Relaxed surfaces of Sc5Se3 (Pnma)

Miller indices refer to the conventional cell with roughly a = 10.6 Å, b = 8.2 Å, c = 7.3 Å. A slab's termination, or an adsorbate's site, needn't be the most stable one. Unless it was free, the lattice is the bulk crystal's, which may come from another functional.

A (011) slab with Se2 beyond the crystal's formula (80 Sc and 50 Se atoms), relaxed in r2SCAN:
130
Lattice="10.5861 0 0 0 21.8359 0 0 0 26.4816" pbc="T T F"
Se 8.743 2.91 7.748
Se 2.065 3.132 8.226
Se 3.302 8.619 8.289
Se 1.985 14.068 8.306
Se 3.288 19.493 8.27
Sc 2.992 0.452 8.527
Se 5.506 1.107 8.484
Se 10.312 6.697 8.484
Se 5.597 12.125 8.47
Se 10.277 17.554 8.468
Sc 2.257 5.934 8.566
Sc 3.04 11.426 8.599
Sc 2.247 16.863 8.588
Sc 10.537 1.421 8.852
Sc 4.616 3.581 8.995
Sc 5.267 6.871 8.966
Sc 0.017 12.317 8.975
Sc 5.27 17.754 8.953
Sc 0.684 19.98 9.044
Sc 0.705 9.102 9.07
Sc 4.597 14.538 9.071
Sc 9.836 4.316 9.722
Sc 5.993 9.781 9.826
Sc 9.882 15.214 9.831
Sc 6 20.645 9.809
Sc 7.461 2.133 9.96
Sc 8.437 7.646 10.104
Sc 7.439 13.077 10.133
Sc 8.432 18.509 10.117
Se 8.828 21.416 10.149
Se 7.015 5.147 10.226
Se 8.83 10.516 10.179
Se 7.049 15.951 10.173
Se 1.821 0.393 10.936
Sc 2.151 3.239 10.986
Se 3.434 5.879 10.965
Se 1.832 11.331 10.986
Se 3.465 16.764 10.968
Sc 3.122 19.584 11.041
Sc 3.134 8.697 11.063
Sc 2.17 14.139 11.079
Sc 4.591 1.24 11.176
Sc 0.673 6.739 11.197
Sc 4.629 12.18 11.198
Sc 0.667 17.626 11.193
Sc 9.909 1.889 11.863
Sc 5.962 7.38 11.891
Sc 9.922 12.823 11.914
Sc 5.955 18.269 11.887
Sc 5.253 4.012 11.974
Sc 0.026 9.499 12.04
Sc 5.271 14.932 12.047
Sc 0.015 20.384 12.019
Se 0.263 4.433 12.431
Se 5.001 9.923 12.504
Se 0.283 15.361 12.492
Se 4.998 20.818 12.465
Sc 8.235 4.673 12.679
Sc 7.625 10.15 12.712
Sc 8.249 15.62 12.713
Sc 7.622 21.055 12.694
Se 7.118 2.106 12.758
Se 8.766 7.586 12.827
Se 8.749 18.494 12.837
Se 7.132 13.041 12.868
Se 3.454 2.704 13.614
Se 1.837 19.087 13.644
Se 1.82 8.159 13.654
Se 3.468 13.638 13.723
Sc 2.337 0.125 13.768
Sc 2.961 5.595 13.77
Sc 2.351 11.072 13.803
Sc 2.964 16.526 13.788
Se 10.303 0.384 13.99
Se 5.585 5.822 13.977
Se 5.588 16.763 14.017
Se 10.323 11.311 14.05
Sc 5.315 0.813 14.434
Sc 10.561 6.246 14.441
Sc 5.333 11.733 14.508
Sc 10.571 17.197 14.463
Sc 0.664 2.922 14.568
Sc 4.624 8.365 14.59
Sc 0.677 13.856 14.619
Sc 4.631 19.312 14.594
Sc 5.958 3.565 15.283
Sc 9.914 9.006 15.284
Sc 5.995 14.505 15.305
Sc 9.919 19.954 15.288
Sc 8.416 1.605 15.403
Sc 7.452 7.048 15.419
Sc 7.464 17.997 15.44
Se 8.754 4.414 15.496
Se 7.153 9.866 15.517
Sc 8.436 12.506 15.496
Se 8.766 15.352 15.545
Se 7.121 20.817 15.513
Sc 3.147 2.668 16.349
Se 1.756 5.229 16.302
Se 3.571 10.598 16.256
Se 1.758 16.165 16.332
Se 3.537 21.63 16.308
Sc 2.149 8.098 16.377
Sc 2.154 19.072 16.364
Sc 3.125 13.612 16.522
Sc 0.704 0.531 16.65
Sc 4.593 5.963 16.656
Sc 4.586 16.936 16.673
Sc 0.75 11.429 16.76
Sc 5.99 1.207 17.41
Sc 9.881 6.643 17.412
Sc 9.902 17.6 17.437
Sc 10.569 3.428 17.507
Sc 5.319 8.874 17.515
Sc 5.97 12.164 17.487
Sc 5.316 19.827 17.529
Sc 0.049 14.324 17.63
Sc 7.546 4.319 17.882
Sc 8.329 9.811 17.915
Sc 8.339 20.718 17.893
Se 4.989 3.62 18.012
Se 0.274 9.048 17.998
Se 5.08 14.638 17.997
Sc 7.595 15.293 17.955
Se 0.309 20.027 18.014
Se 8.601 1.677 18.175
Se 7.284 7.126 18.192
Se 7.298 18.088 18.212
Se 8.521 12.613 18.256
Se 1.843 12.835 18.733

A (011) slab (40 Sc and 24 Se atoms), relaxed in RPBE:
64
Lattice="11.0745 0 0 0 10.7313 0 0 0 25.1417" pbc="T T F"
Se 1.737 2.031 7.515
Se 7.274 3.335 7.515
Se 3.717 5.672 7.716
Se 9.254 10.425 7.716
Sc 9.935 2.296 7.865
Sc 4.398 3.07 7.865
Sc 3.499 0.039 8.249
Sc 9.036 5.327 8.249
Sc 6.803 0.705 8.31
Sc 1.265 4.661 8.31
Sc 6.085 6.085 9.1
Sc 0.548 10.012 9.1
Se 10.887 7.154 9.418
Sc 2.732 7.536 9.399
Sc 8.269 8.561 9.399
Se 5.35 8.943 9.418
Se 4.485 1.852 10.271
Sc 1.631 2.197 10.331
Sc 7.168 3.168 10.331
Se 10.023 3.513 10.271
Sc 9.169 0.685 10.489
Sc 3.632 4.681 10.489
Sc 8.505 6.046 11.197
Sc 2.968 10.051 11.197
Sc 6.359 0.023 11.321
Sc 0.822 5.343 11.321
Se 0.396 0.295 11.798
Se 5.933 5.07 11.798
Sc 5.67 7.733 12.01
Sc 0.133 8.364 12.01
Se 2.748 7.226 12.16
Se 8.285 8.871 12.16
Se 7.698 1.86 12.982
Se 2.16 3.506 12.982
Sc 4.775 2.367 13.131
Sc 10.312 2.998 13.131
Se 10.05 5.661 13.344
Se 4.512 10.436 13.344
Sc 4.086 5.389 13.821
Sc 9.624 10.708 13.821
Sc 1.94 0.68 13.945
Sc 7.477 4.686 13.945
Sc 1.276 6.05 14.653
Sc 6.813 10.047 14.653
Sc 8.814 7.563 14.811
Sc 3.277 8.534 14.811
Se 5.96 7.218 14.871
Se 0.423 8.879 14.871
Se 10.633 1.788 15.724
Sc 7.713 2.17 15.743
Sc 2.176 3.195 15.743
Se 5.096 3.577 15.724
Sc 4.36 0.719 16.041
Sc 9.898 4.646 16.041
Sc 3.643 6.07 16.832
Sc 9.18 10.026 16.832
Sc 6.946 5.405 16.893
Sc 1.409 10.692 16.893
Sc 0.51 7.661 17.277
Sc 6.048 8.436 17.277
Se 6.728 0.306 17.426
Se 1.191 5.059 17.426
Se 8.708 7.397 17.627
Se 3.171 8.7 17.627

A (011) slab with N added as an adsorbate (1 N, 40 Sc and 24 Se atoms), relaxed in RPBE with the first 42 atoms held:
65
Lattice="0 10.7313 0 -11.0745 0 0 0 0 25.1417" pbc="T T F"
Se -9.338 2.031 6.265
Se -3.8 3.335 6.265
Se -7.357 5.672 6.466
Se -1.82 10.425 6.466
Sc -1.14 2.296 6.615
Sc -6.677 3.07 6.615
Sc -7.575 0.039 6.999
Sc -2.038 5.327 6.999
Sc -4.272 0.705 7.06
Sc -9.809 4.661 7.06
Sc -4.99 6.085 7.85
Sc -10.527 10.012 7.85
Sc -8.343 7.536 8.149
Sc -2.805 8.561 8.149
Se -0.188 7.154 8.168
Se -5.725 8.943 8.168
Se -6.589 1.852 9.021
Se -1.052 3.513 9.021
Sc -9.444 2.197 9.081
Sc -3.906 3.168 9.081
Sc -1.905 0.685 9.239
Sc -7.442 4.681 9.239
Sc -2.569 6.046 9.947
Sc -8.107 10.051 9.947
Sc -4.716 0.023 10.071
Sc -10.253 5.343 10.071
Se -10.679 0.295 10.548
Se -5.142 5.07 10.548
Sc -5.404 7.733 10.76
Sc -10.942 8.364 10.76
Se -8.327 7.226 10.91
Se -2.79 8.871 10.91
Se -3.377 1.86 11.732
Se -8.914 3.506 11.732
Sc -6.299 2.367 11.881
Sc -0.762 2.998 11.881
Se -1.025 5.661 12.094
Se -6.562 10.436 12.094
Sc -6.988 5.389 12.571
Sc -1.451 10.708 12.571
Sc -9.134 0.68 12.695
Sc -3.597 4.686 12.695
Sc -9.801 6.051 13.408
Sc -4.262 10.053 13.399
Sc -7.779 8.524 13.501
Se -10.595 8.842 13.513
Se -5.123 7.219 13.62
Sc -2.262 7.575 13.574
Se -0.443 1.834 14.436
Sc -3.369 2.17 14.492
Sc -8.904 3.222 14.493
Se -6.002 3.552 14.463
Sc -6.717 0.676 14.813
Sc -1.21 4.683 14.805
Sc -4.204 5.359 15.623
Sc -7.45 6.11 15.561
Sc -9.75 0.014 15.734
Sc -1.913 9.991 15.751
Sc -5.025 8.431 16.019
Sc -10.702 7.784 16.095
Se -4.368 0.32 16.201
Se -9.901 5.121 16.178
Se -7.76 8.842 16.279
Se -2.439 7.258 16.371
N -0.083 9.676 16.566

A (011) slab with N added as an adsorbate (1 N, 40 Sc and 24 Se atoms), relaxed in RPBE with the first 42 atoms held:
65
Lattice="0 10.7313 0 -11.0745 0 0 0 0 25.1417" pbc="T T F"
Se -9.338 2.031 6.265
Se -3.8 3.335 6.265
Se -7.357 5.672 6.466
Se -1.82 10.425 6.466
Sc -1.14 2.296 6.615
Sc -6.677 3.07 6.615
Sc -7.575 0.039 6.999
Sc -2.038 5.327 6.999
Sc -4.272 0.705 7.06
Sc -9.809 4.661 7.06
Sc -4.99 6.085 7.85
Sc -10.527 10.012 7.85
Sc -8.343 7.536 8.149
Sc -2.805 8.561 8.149
Se -0.188 7.154 8.168
Se -5.725 8.943 8.168
Se -6.589 1.852 9.021
Se -1.052 3.513 9.021
Sc -9.444 2.197 9.081
Sc -3.906 3.168 9.081
Sc -1.905 0.685 9.239
Sc -7.442 4.681 9.239
Sc -2.569 6.046 9.947
Sc -8.107 10.051 9.947
Sc -4.716 0.023 10.071
Sc -10.253 5.343 10.071
Se -10.679 0.295 10.548
Se -5.142 5.07 10.548
Sc -5.404 7.733 10.76
Sc -10.942 8.364 10.76
Se -8.327 7.226 10.91
Se -2.79 8.871 10.91
Se -3.377 1.86 11.732
Se -8.914 3.506 11.732
Sc -6.299 2.367 11.881
Sc -0.762 2.998 11.881
Se -1.025 5.661 12.094
Se -6.562 10.436 12.094
Sc -6.988 5.389 12.571
Sc -1.451 10.708 12.571
Sc -9.134 0.68 12.695
Sc -3.597 4.686 12.695
Sc -9.834 6.096 13.425
Sc -4.251 10.002 13.367
Sc -7.778 8.465 13.498
Se -5.104 7.217 13.602
Sc -2.254 7.561 13.589
Se -10.602 8.94 13.59
Se -6.017 3.579 14.447
Sc -3.47 2.178 14.489
Sc -9.027 3.272 14.471
Sc -6.747 0.676 14.735
Se -0.788 1.825 14.666
N -8.687 1.301 14.783
Sc -1.238 4.667 14.806
Sc -4.208 5.41 15.626
Sc -7.5 6.109 15.584
Sc -2.029 10.018 15.623
Sc -9.88 10.697 15.632
Sc -10.692 7.662 16.009
Sc -5.08 8.408 16.009
Se -4.456 0.292 16.157
Se -9.939 5.09 16.237
Se -7.947 8.796 16.304
Se -2.447 7.374 16.408

A (110) slab (40 Sc and 24 Se atoms), relaxed in r2SCAN+rVV10 with the first 26 atoms held:
64
Lattice="7.2271 0 0 0 13.3036 0 0 0 27.6626" pbc="T T F"
Sc 4.913 8.049 11.447
Se 0.462 6.846 11.687
Se 3.152 0.26 11.773
Se 2.831 9.772 12.065
Sc 3.763 2.938 12.206
Sc 0.15 9.549 12.237
Se 6.444 2.715 12.378
Se 6.766 12.226 12.67
Se 4.075 5.641 12.756
Sc 1.299 4.438 12.996
Sc 1.113 1.251 13.511
Sc 2.43 7.706 13.663
Sc 2.314 11.691 13.775
Sc 4.913 9.937 13.888
Sc 4.797 0.618 14
Sc 6.114 7.074 14.152
Sc 5.928 3.887 14.666
Se 3.152 2.684 14.906
Se 0.462 9.402 14.992
Se 0.783 5.61 15.284
Sc 7.078 12.079 15.425
Sc 3.464 5.387 15.456
Se 4.396 11.856 15.597
Se 4.075 8.064 15.889
Se 6.766 1.479 15.975
Sc 2.314 0.276 16.215
Se 2.57 7.083 7.844
Sc 4.809 5.606 8.028
Sc 5.934 2.27 8.209
Sc 4.683 8.762 8.282
Sc 5.908 12.249 8.265
Se 0.047 4.507 8.455
Se 3.372 11.171 8.516
Se 0.726 0.598 8.743
Sc 0.022 7.108 8.912
Sc 3.436 0.591 9.052
Se 3.777 3.437 9.4
Se 6.866 9.887 9.468
Sc 2.248 8.922 9.779
Sc 1.209 2.717 10.41
Sc 2.656 5.744 10.371
Sc 1.232 11.946 10.521
Sc 6.006 0.704 10.75
Sc 6.028 4.835 10.898
Sc 4.743 11.204 10.949
Sc 2.484 10.424 16.714
Sc 1.199 3.489 16.765
Sc 1.221 7.621 16.912
Sc 5.995 9.682 17.141
Sc 4.571 2.581 17.291
Sc 6.018 5.608 17.253
Sc 4.98 12.706 17.884
Se 0.361 11.741 18.195
Se 3.45 4.887 18.262
Sc 3.791 7.734 18.611
Sc 7.205 1.216 18.751
Se 6.501 7.726 18.92
Se 3.856 10.457 19.147
Se 7.181 3.817 19.208
Sc 1.319 9.379 19.398
Sc 2.544 12.867 19.38
Sc 1.293 6.055 19.453
Sc 2.418 2.718 19.635
Se 4.657 1.241 19.819

A (010) slab (40 Sc and 24 Se atoms), relaxed in r2SCAN+rVV10:
64
Lattice="7.2271 0 0 0 10.5236 0 0 0 31.069" pbc="T T F"
Se 6.574 1.839 7.635
Se 4.267 7.101 7.635
Sc 5.891 4.514 7.909
Sc 4.95 9.775 7.909
Se 2.837 0.322 9.205
Se 0.776 5.584 9.205
Sc 3.471 5.245 9.424
Sc 0.142 10.507 9.424
Sc 4.689 2.214 9.605
Sc 1.141 2.934 9.553
Sc 6.152 7.476 9.605
Sc 2.473 8.196 9.553
Sc 5.964 4.615 10.969
Sc 4.877 9.877 10.969
Se 6.73 1.821 11.443
Se 4.111 7.082 11.443
Se 3.102 3.472 11.537
Se 0.512 8.734 11.537
Sc 2.307 0.703 11.889
Sc 1.307 5.965 11.889
Sc 7.082 0.036 13.51
Sc 4.777 2.346 13.469
Sc 1.119 3.139 13.478
Se 6.439 4.983 13.513
Sc 3.759 5.298 13.51
Sc 6.063 7.608 13.469
Sc 2.494 8.401 13.478
Se 4.402 10.244 13.513
Sc 2.31 0.715 15.026
Sc 1.303 5.977 15.026
Se 3.147 3.435 15.472
Se 0.466 8.696 15.472
Se 6.761 1.827 15.597
Se 4.08 7.089 15.597
Sc 5.924 4.547 16.043
Sc 4.917 9.809 16.043
Se 2.826 0.279 17.556
Sc 4.733 2.123 17.591
Sc 1.164 2.915 17.6
Sc 3.468 5.226 17.559
Se 0.788 5.541 17.556
Sc 6.108 7.384 17.591
Sc 2.45 8.177 17.6
Sc 0.145 10.488 17.559
Sc 5.92 4.558 19.18
Sc 4.921 9.82 19.18
Se 6.715 1.789 19.532
Se 4.125 7.051 19.532
Se 3.117 3.441 19.626
Se 0.497 8.703 19.626
Sc 2.351 0.647 20.1
Sc 1.263 5.908 20.1
Sc 4.755 2.328 21.516
Sc 1.075 3.047 21.464
Sc 6.086 7.59 21.516
Sc 2.538 8.309 21.464
Sc 7.085 0.017 21.645
Sc 3.756 5.279 21.645
Se 6.451 4.94 21.864
Se 4.39 10.201 21.864
Sc 2.277 0.748 23.16
Sc 1.336 6.01 23.16
Se 2.96 3.422 23.434
Se 0.653 8.684 23.434

A (411) slab (100 Sc and 60 Se atoms), relaxed in r2SCAN+rVV10:
160
Lattice="10.8844 0 0 -2.5737 24.0417 0 0 0 26.6461" pbc="T T F"
Sc 6.765 1.94 7.489
Se 4.624 10.544 7.838
Se 6.096 15.514 7.834
Sc 4.532 13.196 7.897
Sc 0.701 18.532 7.961
Se 8.785 18.734 8.008
Sc 3.736 22.889 8.026
Se 1.44 3.114 8.107
Sc 1.087 5.803 8.23
Sc -0.357 10.57 8.15
Sc 8.981 0.142 8.32
Se 3.784 6.328 8.438
Se 8.379 8.864 8.37
Sc 8.784 15.897 8.433
Sc 9.61 3.194 8.529
Se 1.678 21.011 8.474
Se -2.238 22.76 8.461
Sc 5.773 8.309 8.624
Sc 3.51 16.232 8.569
Sc 3.935 19.501 8.577
Sc 8.441 6.227 8.725
Se 9.224 13.041 8.849
Sc 6.727 20.878 8.787
Sc 2.563 8.833 8.948
Sc 7.146 11.175 8.863
Se 0.602 16.092 9.002
Se 4.612 0.817 9.143
Sc 1.317 13.458 9.071
Sc 3.918 3.567 9.157
Se 6.989 3.909 9.355
Sc 1.679 0.803 9.498
Sc 6.436 17.798 9.468
Sc -0.719 20.943 9.659
Sc -0.225 8.355 10.09
Sc 6.67 13.988 10.123
Se 1.37 10.925 10.181
Se -0.391 5.661 10.393
Se 3.808 13.965 10.431
Sc -1.055 17.995 10.45
Se 5.048 22.523 10.351
Sc 7.041 1.279 10.546
Sc 5.698 6.017 10.477
Sc 4.28 11.229 10.484
Se 9.917 1.532 10.657
Se 3.93 17.732 10.714
Sc 1.716 19.263 10.725
Sc 2.194 22.406 10.783
Sc 1.24 3.554 10.93
Sc 2.24 6.494 10.987
Sc -1.133 11.543 11.104
Se 7.864 16.188 11.05
Se 4.472 8.475 11.181
Sc 7.402 8.784 11.208
Sc -0.744 14.749 11.154
Se 7.967 19.973 11.302
Sc 7.657 22.729 11.263
Sc 2.054 15.905 11.438
Sc 8.747 3.92 11.545
Se 6.846 11.583 11.537
Se 3.819 4.466 11.649
Sc 5.061 19.994 11.6
Sc 3.606 1.691 11.731
Se -0.331 23.07 11.667
Sc 1.611 12.993 12.107
Sc 5.423 16.18 12.244
Sc 1.856 9.216 12.403
Se 7.406 6.003 12.67
Se 9.874 9.144 12.697
Sc -0.338 20.427 12.727
Sc 0.847 1.179 12.785
Sc 5.992 3.49 12.785
Sc 4.97 13.252 12.803
Se 0.272 17.529 12.764
Se 5.804 0.769 12.879
Sc -0.595 6.397 12.91
Se 2.564 20.722 12.978
Sc 4.766 22.682 13.141
Sc 7.726 14.402 13.182
Se -0.954 12.99 13.279
Sc 8.343 17.581 13.29
Sc 4.766 6.713 13.356
Se 3.179 11.304 13.367
Sc 8.344 1.612 13.505
Sc 5.383 9.892 13.464
Se -0.339 3.572 13.668
Sc 2.82 17.897 13.736
Sc 8.139 11.042 13.843
Se 7.306 23.525 13.768
Sc 2.563 3.867 13.919
Se 1.953 6.765 13.882
Se 3.236 15.15 13.949
Sc 7.118 20.804 13.861
Sc 1.378 23.115 13.861
Se 5.703 18.291 13.976
Sc 0.369 15.078 14.243
Sc 7.687 8.114 14.402
Sc 0.614 11.301 14.54
Sc -1.381 22.603 14.915
Se 2.556 1.224 14.979
Sc 8.048 4.3 15.046
Se -1.594 19.828 14.997
Se 6.264 12.711 15.109
Sc 4.362 20.374 15.101
Sc 0.172 8.389 15.208
Se 5.143 4.321 15.344
Sc 5.452 1.565 15.383
Sc 5.708 15.51 15.438
Sc 2.969 9.545 15.492
Sc 3.358 12.751 15.542
Se 8.638 15.819 15.465
Se 5.246 8.106 15.596
Sc -0.015 17.8 15.659
Sc 0.985 20.74 15.716
Sc 0.031 1.888 15.863
Sc 0.509 5.031 15.921
Se 9.18 6.562 15.933
Se 3.193 22.762 15.989
Sc 6.068 23.015 16.101
Sc 3.28 6.299 16.196
Se 9.302 10.329 16.215
Sc 8.829 13.065 16.162
Sc 7.412 18.277 16.169
Se 8.061 1.771 16.295
Se 2.616 18.633 16.253
Sc 6.439 10.306 16.523
Se 0.855 13.369 16.465
Sc 2.45 15.939 16.556
Sc 2.944 3.351 16.987
Sc 0.546 23.491 17.148
Sc 6.673 6.496 17.178
Se 6.12 20.385 17.291
Sc -1.693 20.727 17.489
Se -2.387 23.477 17.503
Se 1.623 8.202 17.644
Sc 0.908 10.836 17.575
Sc -0.338 15.461 17.698
Se 3.886 11.253 17.797
Sc 5.963 13.119 17.783
Sc 6.382 3.416 17.859
Sc 4.669 18.067 17.922
Sc 7.337 15.985 18.022
Sc 9.174 4.793 18.069
Sc 9.599 8.062 18.077
Sc 3.5 21.1 18.117
Se 4.463 1.534 18.185
Se 0.547 3.283 18.172
Sc 4.325 8.397 18.213
Se -1.559 17.966 18.208
Sc 6.702 0.111 18.326
Se 4.731 15.43 18.276
Sc 1.138 18.491 18.416
Sc 2.582 13.724 18.496
Se 0.785 21.18 18.539
Sc 9.373 1.405 18.62
Se 4.324 5.56 18.638
Sc 1.524 5.762 18.685
Sc 8.577 11.098 18.749
Se 7.013 8.78 18.812
Se 8.485 13.75 18.808
Sc 6.345 22.354 19.157

A (212) slab (80 Sc and 48 Se atoms), relaxed in r2SCAN+rVV10:
128
Lattice="12.7663 0 0 -4.0914 17.3333 0 0 0 26.8164" pbc="T T F"
Sc 8.646 2.634 7.574
Sc 5.948 4.714 7.811
Se 8.774 16.044 7.891
Se 2.693 5.247 8.086
Sc 0.772 7.264 8.121
Se 8.541 5.31 8.189
Sc 4.132 7.503 8.364
Se -0.851 9.441 8.456
Sc 11.366 0.873 8.582
Sc 10.353 7.236 8.8
Sc -2.908 13.815 8.862
Sc 4.453 16.841 8.894
Sc 6.107 1.83 9.024
Se 2.29 12.249 9.026
Se 1.859 16.544 9.22
Se 2.629 1.483 9.342
Sc 7.111 7.455 9.283
Se 5.358 9.705 9.281
Sc 0.97 3.64 9.474
Sc 2.275 9.582 9.458
Sc 10.577 3.931 9.718
Sc 7.1 15.086 9.721
Sc 9.806 10.693 9.757
Sc -0.278 11.969 9.758
Sc 3.963 3.738 10.009
Se 7.699 12.501 10.038
Se -0.505 5.972 10.149
Se 8.723 1.9 10.152
Sc 4.663 12.289 10.212
Sc -3.216 16.852 10.408
Sc 7.388 4.274 10.581
Sc 2.25 6.647 10.597
Sc 1.916 14.327 10.632
Se 5.245 6.148 10.651
Se -1.175 14.69 10.672
Se 9.005 8.426 10.825
Sc -0.428 8.583 11.025
Sc -0.045 17.215 10.957
Se 12.196 2.057 11.237
Se 4.621 14.975 11.211
Sc 10.35 0.01 11.381
Sc 7.106 10.273 11.473
Sc 4.474 8.626 11.682
Sc 9.86 6.065 11.753
Sc 2.023 11.438 11.793
Sc 7.145 0.07 11.889
Se 5.346 2.232 11.874
Se 2.262 4.443 12.01
Sc 9.616 13.15 11.967
Se -1.389 11.012 12.106
Sc 2.105 1.835 12.156
Se 1.912 8.853 12.225
Sc 7.136 7.309 12.533
Sc 6.479 13.356 12.506
Se 8.091 15.581 12.469
Sc 9.789 3.071 12.585
Sc -0.297 4.619 12.617
Se 4.658 11.292 12.841
Sc -0.04 13.301 12.787
Sc 4.665 4.822 13.055
Se 1.181 15.784 13.136
Sc -1.932 16.258 13.125
Se 7.793 4.835 13.184
Sc 9.534 9.188 13.367
Sc 3.232 13.74 13.45
Se 9.064 0.76 13.632
Sc 1.932 6.671 13.692
Se -1.181 7.145 13.681
Sc 12.193 0.774 13.761
Sc 0.04 9.628 14.029
Se 8.109 11.636 13.976
Sc 4.388 0.976 14.199
Sc 7.069 2.524 14.232
Se 4.675 7.348 14.347
Sc 6.287 9.573 14.311
Sc 5.63 15.62 14.283
Se -1.912 14.076 14.592
Sc 1.987 3.761 14.66
Se 1.389 11.917 14.711
Se 1.83 1.152 14.806
Sc 3.15 9.779 14.849
Se 11.512 3.363 14.943
Sc 9.713 5.526 14.927
Sc -2.023 11.49 15.024
Sc 8.292 14.302 15.134
Sc 2.906 16.864 15.064
Sc 5.66 12.656 15.344
Sc 6.508 5.586 15.436
Se 4.662 3.538 15.58
Se 8.145 7.953 15.606
Sc 0.428 14.346 15.791
Sc 0.045 5.713 15.859
Se 3.761 14.502 15.991
Se 1.175 8.239 16.145
Sc 9.47 1.321 16.235
Sc -1.916 8.602 16.184
Sc -2.25 16.282 16.219
Se 7.522 16.78 16.165
Sc 3.216 6.076 16.409
Sc 8.103 10.64 16.604
Se 8.134 3.695 16.664
Se 0.505 16.956 16.667
Sc 0.128 1.857 16.808
Se 5.067 10.428 16.779
Sc 6.28 1.664 17.098
Sc 5.667 7.842 17.095
Sc 0.278 10.959 17.058
Sc 2.961 12.236 17.06
Sc 3.121 1.955 17.343
Sc -2.275 13.346 17.359
Se 1.463 4.113 17.474
Se 7.408 13.223 17.536
Sc 5.656 15.474 17.534
Se 10.908 6.385 17.597
Sc 10.75 3.766 17.793
Se -2.29 10.679 17.79
Sc 8.313 6.087 17.922
Sc 2.908 9.114 17.955
Sc 2.413 15.693 18.016
Sc 5.492 4.722 18.235
Se 0.851 13.488 18.36
Sc 8.634 15.425 18.453
Se 8.317 0.285 18.627
Se 1.398 0.348 18.73
Sc -0.772 15.664 18.696
Se 3.992 6.885 18.926
Sc 10.91 0.882 19.006
Sc 8.212 2.961 19.243
